Relaxed structures from a DFT study of the etch step (*O)2(*S)SiF + HF(g) → (*O)(*S)SiF2 + *OH (HF breaking the Si-O back bond; S in place of one of the site's O neighbours) on α-cristobalite SiO2(101) with 4.9 single silanols per nm²

They can include metastable forms and reference structures, such as a clean host or a free molecule. Learned potentials proposed many of the starting structures, and made any amorphous part.

A slab (F2H16O62SSi32), relaxed in r2SCAN+rVV10 with the first 40 atoms held:
113
Lattice="12.8567 0 0 -2.0524 12.6918 0 0 0 22.5" pbc="T T F"
H 7.08 2.814 6
H 3.353 5.987 6
H -0.375 9.16 6
H 8.755 12.333 6
H 1.73 0.184 6.474
H 10.859 3.357 6.474
H 7.132 6.53 6.474
H 3.405 9.703 6.474
O 5.86 1.102 7.332
O 2.133 4.275 7.332
O 11.262 7.448 7.332
O 7.535 10.621 7.332
Si 6.589 2.542 7.355
Si 2.862 5.715 7.355
Si -0.866 8.888 7.355
Si 8.264 12.061 7.355
Si 2.254 0.294 7.843
O 9.266 0.518 7.774
Si 11.383 3.467 7.843
O 5.539 3.691 7.774
Si 7.656 6.64 7.843
O 1.812 6.864 7.774
Si 3.929 9.813 7.843
O 10.942 10.037 7.774
O 0 2.816 7.898
O 9.129 5.989 7.898
O 5.402 9.162 7.898
O 1.675 12.335 7.898
Si 5.232 0.017 8.345
O 2.383 1.84 8.29
Si 1.505 3.19 8.345
O 11.512 5.013 8.29
Si 10.634 6.363 8.345
O 7.785 8.186 8.29
Si 6.907 9.536 8.345
O 4.058 11.358 8.29
O 7.806 2.577 8.414
O 4.078 5.75 8.414
O 0.351 8.923 8.414
O 9.48 12.096 8.414
Si 10.779 11.239 8.847
Si 9.097 1.711 8.861
O 10.406 2.663 8.866
Si 5.381 4.892 8.85
O 6.68 5.849 8.861
Si 1.65 8.063 8.851
O 2.951 9.027 8.871
O -0.771 12.192 8.865
O 5.209 0.653 9.827
O 1.573 3.879 9.803
O 10.667 7.025 9.816
O 6.913 10.175 9.823
O 5.225 4.291 10.342
O 1.469 7.473 10.343
O 10.586 10.664 10.341
O 8.871 1.132 10.368
O 0.216 2.189 11.206
O 5.621 8.368 11.234
Si 4.598 0.491 11.301
Si 0.933 3.634 11.257
O 9.177 5.442 11.259
Si 10.011 6.827 11.272
Si 6.246 9.866 11.262
H 4.164 10.546 11.516
O 1.93 11.699 11.468
O 3.485 1.626 11.604
O -0.118 4.811 11.596
O 9.037 8.062 11.616
O 5.051 10.915 11.596
Si 9.534 1.409 11.82
Si -1.728 10.875 11.85
O 11.008 0.761 11.883
Si 5.753 4.46 11.865
Si 2.001 7.663 11.862
O 3.468 7.022 12.047
O -0.26 10.219 12.005
O 9.683 2.997 12.06
O 7.229 3.835 12.08
O 2.145 9.237 12.218
O -1.538 12.44 12.208
O 5.813 0.768 12.331
Si 12.526 1.118 12.287
Si 8.757 4.299 12.329
O 5.858 6.004 12.291
O 2.08 3.674 12.398
O 11.193 6.808 12.38
Si 5.014 7.375 12.369
O 7.431 10.018 12.352
Si 1.254 10.574 12.436
Si -0.348 5.94 12.738
Si 8.764 9.196 12.743
Si 3.374 2.775 12.756
O 4.713 3.67 12.811
O 0.943 6.913 12.832
O 10.058 10.171 12.837
S 8.713 0.429 13.534
Si 6.64 0.502 13.66
O -0.23 1.767 13.777
O 8.967 4.849 13.84
O 5.11 8.048 13.836
O 1.255 11.061 13.976
O 3.094 2.121 14.215
H 9.877 4.853 14.167
O -0.712 5.233 14.16
H 5.988 8.233 14.19
O 8.401 8.523 14.178
H 0.558 1.547 14.285
F 4.1 11.832 14.325
H -0.24 4.427 14.392
H 2.109 11.152 14.409
H 8.947 7.804 14.505
F 6.165 1.589 14.718
H 3.858 1.984 14.783
